Relaxed point defects in CuHg2InSe4 (Cm)

Each is one defect in a periodic cell, named by the atoms that it adds and removes. Nearby atoms may have rearranged, and its site needn't be the most stable one. Unless it was free, the lattice is the bulk crystal's, which may come from another functional.

Se in place of one Hg atom (Cu6Hg11In6Se25, charge +2), relaxed in r2SCAN+rVV10:
48
Lattice="4.4582 -6.2945 6.46 4.4582 6.2945 6.46 -11.2025 -6.2945 6.376" pbc="T T T"
In -1.618 -2.101 3.031
Se -1.588 0.012 4.639
Se -1.624 -4.199 4.658
Se -5.397 -4.254 5.229
Se 2.408 -2.142 5.35
Se 2.399 2.173 5.375
Hg 0.941 0.006 5.532
Hg 0.821 -4.225 5.665
Cu -11.133 -6.297 6.436
Cu -3.336 -4.234 6.463
Se -3.123 -6.296 7.61
Se -3.242 -2.082 7.573
Se 4.678 -4.192 7.666
Se 4.64 0.002 7.657
Se 4.676 4.19 7.665
Se 0.508 0.022 8.234
Se -7.394 -6.279 8.339
Se 0.44 -4.091 8.398
Hg -8.857 -8.444 9.132
Hg -1.133 -1.912 9.089
Hg -1.179 1.909 9.11
Hg -8.883 -4.129 9.163
Se -0.713 -6.318 9.333
In -5.037 -6.309 9.389
In -5.085 -2.1 9.43
In 2.825 -4.175 9.477
In 2.782 0.001 9.474
Se -5.029 -8.398 11.047
Se -5.015 -4.217 11.049
Se 2.829 -2.086 11.119
Se -4.994 -0.009 11.078
Se -1.044 -6.332 11.65
Se -0.942 -2.05 11.68
Se 6.874 0.014 11.827
Hg -2.637 -8.644 12.103
Hg -2.596 -3.997 12.056
Hg 5.271 -2.031 12.124
Hg -2.573 -0.012 12.16
Cu 1.073 -6.298 12.8
Cu -6.69 -8.39 12.876
Cu -6.684 -4.197 12.867
Cu 1.11 -2.054 12.929
Se 1.204 -4.213 14.021
Se -2.924 -8.327 14.723
Se -2.92 -4.257 14.692
Se 4.893 -2.185 14.893
Hg -4.509 -6.277 15.631
In -0.637 -4.223 15.885

Se in place of one In atom (Cu6Hg12In5Se25, charge +1), loosely relaxed in r2SCAN+rVV10:
48
Lattice="4.4582 -6.2945 6.46 4.4582 6.2945 6.46 -11.2025 -6.2945 6.376" pbc="T T T"
In -1.696 -2.085 3.025
Se -1.611 -4.188 4.66
Se -1.698 -0.002 4.685
Se -5.461 -4.144 5.252
Se 2.399 -2.049 5.356
Se 2.406 2.047 5.363
Hg 0.882 -4.171 5.602
Hg 0.762 0 5.638
Cu -11.157 -6.286 6.414
Cu -3.374 -4.106 6.391
Cu 4.481 -2.143 6.594
Cu 4.495 2.154 6.597
Se -3.202 -6.287 7.428
Se 4.704 -4.246 7.739
Se -3.2 -2.079 7.663
Se 4.628 0.002 7.733
Se 4.709 4.258 7.745
Se -7.069 -6.28 8.287
Se 0.458 -4.227 8.292
Se 0.459 0.001 8.334
Hg -8.776 -8.466 9.15
Hg -1.085 -6.299 9.137
Hg -1.011 -2.118 9.116
Hg -1.009 2.121 9.122
Se -4.893 -6.348 9.18
Hg -8.807 -4.085 9.167
In 2.755 -4.22 9.482
In -5.064 -2.114 9.496
In 2.746 -0.007 9.509
Se 2.85 -2.118 11.118
Se -4.972 -0.015 11.126
Se -5.11 -8.569 11.208
Se -5.102 -4.049 11.208
Se -1.079 -6.298 11.723
Se -0.988 -2.153 11.71
Se 6.868 0 11.794
Hg -2.464 -0.009 11.934
Hg -2.664 -8.401 12.007
Hg -2.654 -4.189 11.996
Hg 5.342 -2.127 12.06
Cu 1.006 -6.291 12.907
Cu 1.093 -2.173 12.861
Se 1.262 -4.211 14.125
Se -2.878 -8.361 14.723
Se -2.87 -4.214 14.718
Se 4.923 -2.071 14.752
Hg -4.399 -6.278 15.583
In -0.602 -4.218 15.958

Cu in place of one Se atom (Cu7Hg12In6Se23, charge +1), relaxed in r2SCAN+rVV10:
48
Lattice="4.4582 -6.2945 6.46 4.4582 6.2945 6.46 -11.2025 -6.2945 6.376" pbc="T T T"
In -1.728 -2.105 3.007
Se -1.646 -4.201 4.651
Se -1.62 0.001 4.653
Se -5.522 -4.065 5.276
Se 2.424 -2.147 5.3
Se 2.421 2.157 5.305
Hg 0.906 0.004 5.6
Hg 0.795 -4.206 5.725
Cu -3.42 -4.237 6.392
Cu -2.947 0.011 6.697
Se -3.238 -6.29 7.646
Se 4.577 -4.175 7.599
Se -3.161 -2.136 7.604
Se 4.632 0.004 7.588
Se 4.574 4.18 7.599
Se -7.444 -6.294 8.289
Se 0.506 -0.008 8.285
Se 0.37 -4.278 8.404
Hg -9.087 -8.311 9.14
Hg -9.086 -4.275 9.142
Hg -1.014 -2.046 9.162
Hg -1.005 2.038 9.15
Hg -1.171 -6.31 9.417
In -5.135 -6.297 9.464
In 2.729 -4.192 9.463
In -5.022 -2.16 9.454
In 2.804 -0.003 9.469
Se -4.977 -0.004 11.034
Se -4.819 -8.377 11.077
Se -4.818 -4.22 11.079
Se 2.803 -2.094 11.113
Se -1.08 -2.242 11.746
Hg -1.978 -7.81 11.773
Hg -1.972 -4.802 11.762
Se 6.853 0.004 11.784
Hg -2.509 0.002 12.096
Hg 5.248 -2.078 12.169
Cu -6.604 -8.368 12.74
Cu -6.607 -4.209 12.741
Cu -6.674 0.003 12.821
Cu 1.025 -2.045 12.852
Cu -2.526 -6.294 13.997
Se 1.3 -4.143 14.069
Se -2.782 -8.498 14.536
Se -2.78 -4.089 14.525
Se 4.833 -2.023 14.856
Hg -4.601 -6.276 15.64
In -0.564 -4.149 15.914

Cu in place of one Se atom (Cu7Hg12In6Se23, charge -1), loosely relaxed in r2SCAN+rVV10:
48
Lattice="4.4582 -6.2945 6.46 4.4582 6.2945 6.46 -11.2025 -6.2945 6.376" pbc="T T T"
In -1.693 -2.068 3.01
Se -1.678 -4.112 4.716
Se -1.795 0.022 4.719
Se -5.559 -4.041 5.262
Se 2.281 -2.087 5.325
Se 2.335 2.106 5.26
Hg 0.747 0.016 5.483
Hg 0.81 -4.25 5.752
Cu 4.457 -6.244 6.475
Cu -3.468 -4.008 6.469
Cu 4.365 -2.019 6.558
Cu -5.224 -2.056 6.655
Cu -3.262 -0.019 6.758
Se -3.486 -6.164 7.508
Se 4.512 -4.142 7.717
Se 4.638 0.079 7.7
Se 4.608 4.224 7.654
Se -3.106 -2.076 7.908
Se -7.585 -6.225 8.328
Se 0.529 0.191 8.28
Se 0.294 -4.096 8.438
Hg -8.88 -3.938 9.021
Hg -8.862 -8.555 9.09
Hg -1.004 2.366 9.091
Hg -1.306 -6.084 9.241
In -5.252 -6.161 9.46
In 2.652 -4.16 9.536
Hg -0.652 -1.688 9.54
In 2.817 0.071 9.543
In -5.1 -2.12 9.697
Hg -2.446 -7.967 10.852
Se -5.192 -8.337 11.055
Se -4.98 0.118 11.125
Se -4.857 -4.226 11.193
Se 2.706 -2.037 11.182
Se 6.84 0.014 11.667
Se -1.354 -2.438 11.831
Hg 5.26 -2.09 12.081
Hg -2.407 -0.052 12.208
Hg -1.209 -5.699 12.402
Cu -6.72 -4.16 12.76
Cu 0.789 -2.013 12.844
Se 1.247 -4.084 14.132
Se -2.845 -4.109 14.399
Se -2.744 -8.304 14.594
Se 4.953 -1.865 14.75
Hg -4.235 -6.136 15.431
In -0.728 -4.131 15.892

Cu in place of one Se atom (Cu7Hg12In6Se23, charge -3), loosely relaxed in r2SCAN+rVV10:
48
Lattice="4.4582 -6.2945 6.46 4.4582 6.2945 6.46 -11.2025 -6.2945 6.376" pbc="T T T"
In -1.662 -2.055 2.915
Se -1.655 -4.16 4.569
Se -1.58 0.007 4.637
Se -5.435 -4.334 5.379
Se 2.432 -2.134 5.356
Se 2.396 2.14 5.416
Hg 0.755 -4.109 5.674
Hg 0.895 -0.013 5.738
Cu -3.299 -4.157 6.435
Cu -3.319 0.03 6.444
Cu -9.423 -6.298 7.285
Se -3.022 -6.274 7.55
Se 4.7 -4.241 7.583
Se -3.163 -2.072 7.638
Se 4.695 0.006 7.553
Se 4.649 4.266 7.58
Se 0.466 -4.243 8.353
Se 0.481 -0.001 8.388
In -5.42 -6.254 9.036
Hg -8.542 -7.756 9.193
Hg -1.087 -2.118 9.23
Hg -1.186 -6.271 9.345
Hg -8.491 -4.907 9.263
Hg -1.075 2.101 9.29
In 2.839 -4.235 9.371
In 2.86 0.003 9.403
In -5.09 -2.077 9.459
Se -4.891 -8.336 10.978
Se -4.891 -4.194 10.995
Se 2.833 -2.125 11.018
Se -4.971 0.025 11.03
Se 6.598 0.017 11.57
Se -0.859 -2.078 11.767
Se -1.044 -6.302 11.917
Hg -2.513 -8.544 12.141
Hg -2.521 -4.053 12.135
Hg 5.227 -2.154 12.159
Cu 8.645 0.014 12.644
Cu -6.577 -8.439 12.724
Cu -6.588 -4.133 12.732
Cu 1.234 -2.104 12.914
Hg -2.516 -0.17 12.993
Se 1.319 -4.185 14.121
Se -3.004 -8.64 14.846
Se -2.993 -3.968 14.827
Se 4.873 -2.053 14.84
Hg -4.272 -6.308 15.357
In -0.624 -4.176 15.919

Cu in place of one Se atom (Cu7Hg12In6Se23, charge -2, atomic moments summing to 0.7 μB), relaxed in r2SCAN+rVV10:
48
Lattice="4.4582 -6.2945 6.46 4.4582 6.2945 6.46 -11.2025 -6.2945 6.376" pbc="T T T"
In -1.666 -2.06 2.938
Se -1.671 -4.151 4.593
Se -1.571 0.004 4.647
Se 2.471 -2.101 5.265
Se 2.455 2.108 5.307
Se -5.481 -4.326 5.405
Hg 0.767 -4.046 5.653
Hg 0.918 -0.007 5.735
Cu -3.323 -4.15 6.442
Cu -3.287 0.011 6.457
Hg -6.919 -6.373 6.675
Cu -9.464 -6.282 7.266
Se -3.001 -6.286 7.514
Se 4.646 -4.235 7.562
Se 4.676 0.01 7.593
Se 4.613 4.267 7.562
Se -3.174 -2.08 7.668
Se 0.461 -4.19 8.342
Se 0.478 -0.005 8.38
Hg -8.543 -7.823 9.078
In -5.289 -6.259 9.075
Hg -8.502 -4.843 9.141
Hg -1.123 -6.288 9.255
Hg -1.082 -2.104 9.265
Hg -1.085 2.077 9.295
In 2.82 -4.235 9.392
In 2.84 0.002 9.442
In -5.077 -2.089 9.492
Se -4.905 -8.329 11.006
Se -4.896 -4.214 11.023
Se 2.807 -2.139 11.045
Se -4.962 0.016 11.083
Se 6.541 0.013 11.606
Se -0.976 -6.31 11.832
Se -0.964 -2.018 11.831
Hg -2.502 -8.476 12.127
Hg -2.484 -4.133 12.111
Hg 5.238 -2.224 12.13
Cu 8.617 0.021 12.616
Cu -6.593 -8.413 12.76
Cu -6.592 -4.146 12.774
Cu 1.18 -2.129 12.906
Se 1.292 -4.2 14.134
Se -2.973 -8.596 14.834
Se -2.965 -4.015 14.815
Se 4.889 -2.12 14.817
Hg -4.295 -6.311 15.408
In -0.616 -4.178 15.952

Cu in place of one Hg atom (Cu7Hg11In6Se24, charge -1), relaxed in r2SCAN+rVV10:
48
Lattice="4.4582 -6.2945 6.46 4.4582 6.2945 6.46 -11.2025 -6.2945 6.376" pbc="T T T"
Cu 0.027 0.002 0.052
In -1.654 -2.053 3.073
Se -1.617 -4.217 4.649
Se -1.39 -0.001 4.741
Se -5.436 -4.19 5.242
Se 2.24 -1.906 5.374
Se 2.236 1.923 5.372
Hg 0.906 -4.126 5.642
Cu 0.825 0.007 5.688
Cu -3.335 -4.18 6.438
Cu -3.256 0.001 6.381
Cu 4.382 2.088 6.445
Cu 4.383 -2.088 6.461
Se -3.19 -6.286 7.634
Se -3.16 -2.085 7.631
Se 4.638 -4.176 7.671
Se 4.656 0.002 7.661
Se 4.638 4.175 7.664
Se 0.51 0.006 8.097
Se -7.381 -6.289 8.273
Se 0.491 -4.213 8.353
Hg -0.946 -2.007 9.104
Hg -0.95 2.022 9.103
Hg -8.921 -8.368 9.19
Hg -1.044 -6.294 9.167
Hg -8.921 -4.209 9.192
In -5.079 -6.303 9.429
In -5.05 -2.108 9.419
In 2.734 -0.002 9.43
In 2.798 -4.25 9.532
Se -5.042 -8.4 11.084
Se -5.041 -4.201 11.08
Se 2.832 -2.079 11.108
Se -5.013 -0.004 11.07
Se -0.981 -2.101 11.702
Se -0.967 -6.293 11.759
Se 6.846 0.002 11.782
Hg -2.548 -8.39 12.057
Hg -2.548 -4.199 12.056
Hg 5.35 -2.159 12.098
Hg -2.526 0.002 12.05
Cu 1.115 -2.095 12.901
Se 1.297 -4.204 14.081
Se -2.916 -8.421 14.755
Se -2.915 -4.162 14.756
Se 4.955 -2.076 14.813
Hg -4.419 -6.289 15.568
In -0.59 -4.202 15.877

Cu in place of one In atom (Cu7Hg12In5Se24, charge -2), relaxed in r2SCAN+rVV10:
48
Lattice="4.4582 -6.2945 6.46 4.4582 6.2945 6.46 -11.2025 -6.2945 6.376" pbc="T T T"
In -1.672 -2.115 3.011
Se -1.664 -4.203 4.684
Se -1.618 -0.007 4.669
Se -5.448 -4.194 5.29
Se 2.409 -2.114 5.269
Se 2.404 2.117 5.273
Hg 0.885 -0.002 5.627
Hg 0.827 -4.167 5.661
Cu -11.175 -6.286 6.408
Cu -3.368 -4.243 6.523
Cu -3.354 0.002 6.458
Se -3.185 -2.099 7.642
Se -3.352 -6.299 7.729
Se 4.661 -4.176 7.669
Se 4.657 -0.001 7.655
Se 4.662 4.186 7.662
Se 0.462 -4.229 8.349
Se 0.481 -0.006 8.322
Se -7.137 -6.29 8.404
Hg -8.767 -8.258 9.013
Hg -8.767 -4.323 9.017
Hg -1.231 -6.307 9.147
Hg -1.052 -2.113 9.179
Hg -1.045 2.109 9.168
Cu -4.995 -6.31 9.487
In 2.783 -4.197 9.472
In -5.053 -2.182 9.487
In 2.793 -0.004 9.478
Se -5.004 -8.267 10.974
Se -5.017 -4.333 10.973
Se 2.794 -2.098 11.138
Se -4.997 -0.005 11.076
Se -0.989 -6.293 11.739
Se -1.003 -2.105 11.758
Se 6.825 0.003 11.781
Hg -2.607 -8.404 12
Hg -2.623 -4.196 11.996
Hg 5.283 -2.12 12.109
Hg -2.571 0.002 12.234
Cu -6.653 -8.389 12.785
Cu -6.657 -4.198 12.787
Cu 1.084 -2.052 12.967
Se 1.274 -4.193 14.102
Se -2.887 -8.387 14.738
Se -2.881 -4.191 14.735
Se 4.927 -2.07 14.803
Hg -4.378 -6.283 15.558
In -0.592 -4.124 15.95

Cu in place of one In atom (Cu7Hg12In5Se24, charge -1, atomic moments summing to 0.9 μB), relaxed in r2SCAN+rVV10:
48
Lattice="4.4582 -6.2945 6.46 4.4582 6.2945 6.46 -11.2025 -6.2945 6.376" pbc="T T T"
In -1.673 -2.109 3.011
Se -1.66 -4.201 4.678
Se -1.602 -0.004 4.665
Se -5.469 -4.193 5.295
Se 2.413 -2.118 5.263
Se 2.415 2.12 5.266
Hg 0.908 0.001 5.612
Hg 0.829 -4.166 5.652
Cu -11.176 -6.291 6.383
Cu -3.368 0.003 6.446
Cu -3.401 -4.239 6.512
Se -3.353 -6.298 7.749
Se 4.659 -4.187 7.659
Se -3.174 -2.101 7.658
Se 4.651 -0.004 7.661
Se 4.658 4.188 7.654
Se 0.465 -4.226 8.345
Se 0.483 -0.002 8.309
Se -7.141 -6.292 8.414
Hg -8.782 -8.264 9.012
Hg -8.78 -4.317 9.015
Hg -1.191 -6.296 9.134
Hg -1.009 -2.103 9.17
Hg -1.004 2.102 9.169
Cu -4.987 -6.31 9.497
In 2.786 -4.198 9.474
In -5.063 -2.182 9.484
In 2.788 -0.004 9.482
Se -5.011 -8.262 10.981
Se -5.012 -4.34 10.977
Se 2.802 -2.098 11.136
Se -4.992 -0.003 11.068
Se -0.987 -6.294 11.736
Se -1.012 -2.105 11.755
Se 6.817 0.003 11.78
Hg -2.621 -8.386 12.023
Hg -2.625 -4.204 12.019
Hg 5.29 -2.125 12.108
Hg -2.588 -0.001 12.257
Cu -6.652 -8.392 12.786
Cu -6.649 -4.204 12.79
Cu 1.057 -2.056 12.964
Se 1.287 -4.192 14.119
Se -2.893 -8.386 14.741
Se -2.89 -4.194 14.737
Se 4.922 -2.069 14.803
Hg -4.394 -6.284 15.567
In -0.603 -4.125 15.944

Hg in place of one Se atom (Cu6Hg13In6Se23, charge -2), loosely relaxed in r2SCAN+rVV10:
48
Lattice="4.4582 -6.2945 6.46 4.4582 6.2945 6.46 -11.2025 -6.2945 6.376" pbc="T T T"
In -1.525 -2.103 3.008
Se -1.607 -4.174 4.672
Se -1.341 0.008 4.681
Se 2.489 2.184 5.299
Se -5.605 -4.034 5.352
Se 2.338 -2.166 5.443
Hg 1.071 0.081 5.812
Hg 0.796 -4.262 5.903
Cu -3.415 -4.026 6.323
Cu -11.119 -6.259 6.358
Cu 4.464 -2.043 6.561
Cu -2.857 0.08 6.644
Se -3.555 -6.191 7.342
Se -3.113 -2.046 7.636
Se 4.769 4.23 7.648
Se 4.639 -4.163 7.691
Se 4.657 0.057 7.726
Se -7.584 -6.231 8.177
Se 0.382 -4.488 8.518
Se 0.403 -0.058 8.459
Hg -8.825 -4.022 9.088
Hg -1.896 -7.221 9.233
Hg -0.917 2.225 9.225
Hg -8.852 -8.351 9.253
In -5.267 -6.233 9.319
Hg -0.992 -2.315 9.27
In -5.07 -2.028 9.393
In 2.762 -4.193 9.484
In 2.764 0.012 9.512
Se -5.043 -4.15 10.947
Se -5.248 -8.325 10.988
Se -4.934 0.056 11.044
Se 2.763 -2.099 11.149
Hg -0.116 -5.878 11.221
Hg -2.568 -7.994 11.837
Se -1.324 -2.473 11.818
Se 6.855 -0.007 11.782
Hg -2.317 -0.093 11.999
Hg 5.263 -2.115 12.148
Hg -2.76 -5.226 12.214
Cu -6.606 -4.161 12.843
Cu 0.863 -2.101 12.77
Se 1.348 -4.091 14.131
Se -2.878 -8.287 14.595
Se -2.905 -4.073 14.718
Se 5.098 -2.044 14.804
Hg -4.303 -6.192 15.581
In -0.609 -4.148 15.891

Hg in place of one Se atom (Cu6Hg13In6Se23, charge -4), relaxed in r2SCAN+rVV10:
48
Lattice="4.4582 -6.2945 6.46 4.4582 6.2945 6.46 -11.2025 -6.2945 6.376" pbc="T T T"
In -1.58 -2.013 2.959
Se -1.477 -4.069 4.613
Se -1.574 0.021 4.686
Se 2.373 -2.055 5.168
Se 2.349 2.088 5.222
Se -5.59 -4.136 5.304
Hg 0.836 -0.005 5.781
Hg 0.957 -4.13 5.872
Cu -3.389 -3.722 6.019
Hg -3.256 -6.308 6.444
Cu 4.425 2.058 6.422
Cu -3.341 0.02 6.597
Se 4.725 -4.177 7.467
Se 4.633 4.208 7.49
Se -3.101 -2.087 7.634
Se 4.481 -0.005 7.709
Se 0.441 -8.138 8.534
Se -7.365 -6.316 8.457
Se 0.62 -4.315 8.47
Se 0.465 -0.009 8.465
Hg -8.873 -8.484 8.888
Hg -8.824 -4.136 8.938
Hg -1.721 -5.967 8.964
In -4.637 -6.366 9.05
Hg -0.993 -2.28 9.161
Hg -0.936 2.248 9.166
In 3.018 -4.236 9.422
In 2.77 -0.01 9.655
In -4.85 -2.409 9.76
Se -4.869 -0.017 10.948
Se 3.016 -2.21 11.106
Se -4.97 -8.018 11.219
Se -5.009 -4.683 11.231
Se -0.783 -6.335 11.692
Se 6.841 0.008 11.741
Se -1.133 -2.241 11.751
Hg -2.577 -4.497 12.22
Hg -2.557 -8.17 12.265
Hg -2.608 -0.041 12.303
Hg 5.421 -2.128 12.446
Cu 1.079 -2.58 12.479
Cu -6.607 0.017 12.639
Cu -6.777 -8.341 12.772
Se 1.364 -4.19 14.131
Se -2.767 -8.349 14.933
Se -2.806 -4.27 14.9
Hg -4.5 -6.331 15.493
In -0.447 -3.963 16.187

Hg in place of one Se atom (Cu6Hg13In6Se23, charge +1, atomic moments summing to 0.7 μB), relaxed in r2SCAN+rVV10:
48
Lattice="4.4582 -6.2945 6.46 4.4582 6.2945 6.46 -11.2025 -6.2945 6.376" pbc="T T T"
In -1.697 -2.133 3.04
Se -1.607 -4.212 4.693
Se -1.626 -0.016 4.686
Se 2.403 2.146 5.232
Se -5.439 -4.193 5.274
Se 2.348 -2.154 5.315
Hg 0.918 0.026 5.451
Hg 0.834 -4.252 5.845
Cu -3.362 -4.183 6.433
Cu 4.426 -2.089 6.513
Cu 4.434 2.095 6.512
Cu -2.907 0.028 6.773
Se -3.218 -6.263 7.628
Se 4.564 -4.205 7.663
Se -3.104 -2.14 7.69
Se 4.672 0.003 7.658
Se 4.605 4.196 7.665
Se -7.551 -6.305 8.248
Se 0.618 -0.057 8.215
Se 0.326 -4.467 8.501
Hg -8.894 -4.012 9.008
Hg -8.919 -8.546 9.103
Hg -0.811 -2.133 9.066
Hg -0.758 2.008 9.132
In -5.205 -6.338 9.288
In -5.118 -2.076 9.357
In 2.707 -4.209 9.494
In 2.863 -0.011 9.52
Hg -1.381 -6.516 9.652
Se -5.131 -8.374 11.025
Se -5.163 -4.224 10.986
Se -5.018 -0.011 11.044
Se 2.845 -2.114 11.136
Hg -2.516 -8.38 11.533
Se -0.919 -2.091 11.703
Se 6.859 0.003 11.701
Hg -2.754 -3.855 11.799
Hg -2.538 -0.008 12.071
Hg 5.316 -2.071 12.191
Hg -0.938 -6.097 12.553
Cu -6.736 -0.008 12.842
Cu 1.141 -2.067 12.933
Se 1.4 -4.112 14.193
Se -2.839 -8.357 14.431
Se -2.855 -4.216 14.58
Se 4.89 -2.007 14.859
Hg -4.325 -6.345 15.49
In -0.605 -4.201 15.872

Hg in place of one Se atom (Cu6Hg13In6Se23, charge -1, atomic moments summing to 0.7 μB), loosely relaxed in r2SCAN+rVV10:
48
Lattice="4.4582 -6.2945 6.46 4.4582 6.2945 6.46 -11.2025 -6.2945 6.376" pbc="T T T"
In -1.608 -2.095 3.049
Se -1.639 -4.196 4.678
Se -1.343 0.002 4.691
Se 2.394 -2.194 5.347
Se 2.445 2.222 5.283
Se -5.603 -4.02 5.393
Hg 1.131 0.039 5.717
Hg 0.781 -4.209 5.881
Cu -3.432 -4.12 6.361
Cu -2.761 0.061 6.735
Se -3.457 -6.276 7.45
Se -3.102 -2.091 7.639
Se 4.618 -4.178 7.659
Se 4.646 0.025 7.695
Se 4.662 4.219 7.653
Se -7.587 -6.258 8.175
Se 0.431 -0.069 8.382
Se 0.387 -4.477 8.493
Hg -8.889 -8.421 9.143
Hg -8.879 -4.057 9.071
Hg -0.953 -2.289 9.25
In -5.292 -6.303 9.327
Hg -0.867 2.135 9.287
Hg -1.77 -7.035 9.379
In -5.057 -2.059 9.374
In 2.765 -4.2 9.479
In 2.766 0 9.502
Se -5.112 -4.193 10.948
Se -5.16 -8.371 10.987
Se -4.986 0.013 11.042
Se 2.747 -2.109 11.145
Hg -0.002 -5.58 11.357
Se -1.299 -2.379 11.809
Se 6.807 0.004 11.769
Hg -2.494 -7.89 11.927
Hg -2.722 -5.017 12.035
Hg -2.407 -0.037 11.982
Hg 5.222 -2.078 12.169
Cu 0.873 -2.147 12.786
Cu -6.705 -8.355 12.881
Cu -6.671 -4.176 12.862
Se 1.398 -4.1 14.199
Se -2.879 -8.302 14.592
Se -2.885 -4.154 14.649
Se 4.989 -2.031 14.85
Hg -4.34 -6.214 15.573
In -0.608 -4.188 15.88
Cu -2.264 -6.277 19.276

Hg in place of one In atom (Cu6Hg13In5Se24, charge -1), relaxed in r2SCAN+rVV10:
48
Lattice="4.4582 -6.2945 6.46 4.4582 6.2945 6.46 -11.2025 -6.2945 6.376" pbc="T T T"
In -1.686 -2.101 3.015
Se -1.623 -4.195 4.646
Se -1.65 -0.007 4.672
Se -5.418 -4.201 5.284
Se 2.396 -2.095 5.31
Se 2.388 2.1 5.314
Hg 0.839 -0.001 5.625
Hg 0.845 -4.183 5.654
Cu -11.171 -6.289 6.411
Cu -3.312 -4.176 6.451
Cu 4.486 -2.103 6.512
Cu -3.365 0.005 6.464
Cu 4.483 2.119 6.506
Se -3.095 -6.294 7.532
Se -3.19 -2.089 7.647
Se 4.641 -4.2 7.687
Se 4.656 0.008 7.673
Se 4.642 4.209 7.687
Se -7.404 -6.288 8.261
Se 0.463 -4.202 8.335
Se 0.469 -0.006 8.321
Hg -8.836 -8.358 9.083
Hg -8.841 -4.218 9.088
Hg -1.097 -6.303 9.168
Hg -1.056 -2.103 9.17
Hg -1.049 2.098 9.162
Hg -4.983 -6.325 9.361
In 2.77 -4.212 9.474
In -5.059 -2.138 9.474
In 2.778 -0.007 9.467
Se -5.016 -8.435 11.128
Se -5.028 -4.177 11.115
Se 2.831 -2.111 11.103
Se -5.01 -0.01 11.073
Se -1.001 -6.291 11.749
Se -0.969 -2.101 11.75
Se 6.844 0.003 11.78
Hg -2.555 -8.417 12.036
Hg -2.577 -4.177 12.031
Hg 5.298 -2.102 12.101
Hg -2.544 -0.001 12.097
Cu 1.141 -2.11 12.904
Se 1.271 -4.198 14.106
Se -2.891 -8.387 14.744
Se -2.884 -4.193 14.744
Se 4.927 -2.098 14.79
Hg -4.389 -6.283 15.564
In -0.594 -4.178 15.938

In in place of one Se atom (Cu6Hg12In7Se23, charge +1), relaxed in r2SCAN+rVV10:
48
Lattice="4.4582 -6.2945 6.46 4.4582 6.2945 6.46 -11.2025 -6.2945 6.376" pbc="T T T"
In -1.731 -2.112 3.039
Se -1.606 -4.195 4.689
Se -1.643 -0.004 4.704
Se 2.35 -2.156 5.243
Se 2.364 2.172 5.22
Se -5.384 -4.205 5.253
Hg 0.915 0.015 5.402
Hg 0.837 -4.236 5.855
Cu -3.325 -4.204 6.474
Cu 4.388 -2.089 6.505
Cu 4.386 2.078 6.501
Cu -2.924 0.014 6.796
Se -3.197 -6.289 7.643
Se 4.554 -4.201 7.649
Se 4.68 -0.005 7.649
Se -3.038 -2.168 7.738
Se 4.572 4.184 7.653
Se -7.589 -6.295 8.215
Se 0.669 -0.002 8.19
Se 0.364 -8.141 8.487
Se 0.345 -4.456 8.498
Hg -8.9 -8.59 9.02
Hg -8.902 -3.993 8.991
Hg -0.692 -2.09 9.064
Hg -0.672 2.093 9.086
In -5.228 -6.316 9.221
In -5.072 -2.106 9.392
In 2.714 -4.198 9.504
In 2.891 -0.007 9.538
Hg -1.527 -6.296 9.954
Se -5.201 -8.364 10.974
Se -5.199 -4.249 10.971
Se -5.006 -0.014 11.044
Se 2.855 -2.108 11.149
Hg -2.629 -8.587 11.425
Hg -2.676 -3.945 11.491
Se -0.909 -2.11 11.703
Se 6.857 0.007 11.687
Hg -2.508 -0.015 12.052
Hg 5.302 -2.052 12.311
Cu -6.742 -0.012 12.826
Cu 1.146 -2.095 12.947
In -1.068 -6.29 12.974
Se 1.434 -4.117 14.224
Se -2.779 -8.34 14.409
Se -2.784 -4.238 14.433
Hg -4.309 -6.3 15.483
In -0.604 -4.209 15.864

In in place of one Se atom (Cu6Hg12In7Se23, charge -1), relaxed in r2SCAN+rVV10:
48
Lattice="4.4582 -6.2945 6.46 4.4582 6.2945 6.46 -11.2025 -6.2945 6.376" pbc="T T T"
In -1.359 -2.143 3.047
Se -1.229 0.024 4.67
Se -1.588 -4.173 4.755
Se -5.696 -3.893 5.3
Se 2.494 2.218 5.393
Se 2.324 -2.241 5.504
Hg 1.182 0.054 5.898
Hg 0.784 -4.376 5.997
Cu -3.502 -3.96 6.288
Cu -11.063 -6.275 6.404
Cu -2.963 0.058 6.4
Cu 4.475 -2.034 6.571
Se -3.798 -6.164 7.19
Se -3.147 -1.999 7.601
Se 4.858 4.197 7.643
Se 4.669 -4.159 7.699
Se 4.677 0.045 7.76
Se -7.684 -6.246 8.22
Se 0.743 -8.299 8.522
Se 0.426 0.018 8.508
Se 0.393 -4.42 8.67
Hg -2.151 -7.261 9.032
Hg -8.882 -4.026 9.199
Hg -1.043 -2.163 9.244
Hg -1.015 2.278 9.167
Hg -8.807 -8.442 9.316
In -5.356 -6.193 9.31
In -5.076 -2.051 9.399
In 2.836 -4.16 9.519
In 2.798 0.031 9.566
In -0.069 -6.378 10.774
Se -5.25 -8.321 10.958
Se -4.986 -4.171 10.964
Se -4.935 0.051 11.032
Se 2.812 -2.079 11.198
Se -1.333 -2.428 11.792
Se 6.906 -0.018 11.836
Hg -2.677 -7.839 11.888
Hg -2.439 -5.052 12.053
Hg -2.364 -0.004 12.075
Hg 5.272 -2.072 12.296
Cu 0.871 -2.13 12.747
Cu -6.555 -4.194 12.846
Se 1.29 -4.161 14.027
Se -2.898 -8.333 14.639
Se -2.912 -4.139 14.656
Hg -4.289 -6.226 15.626
In -0.631 -4.174 15.852
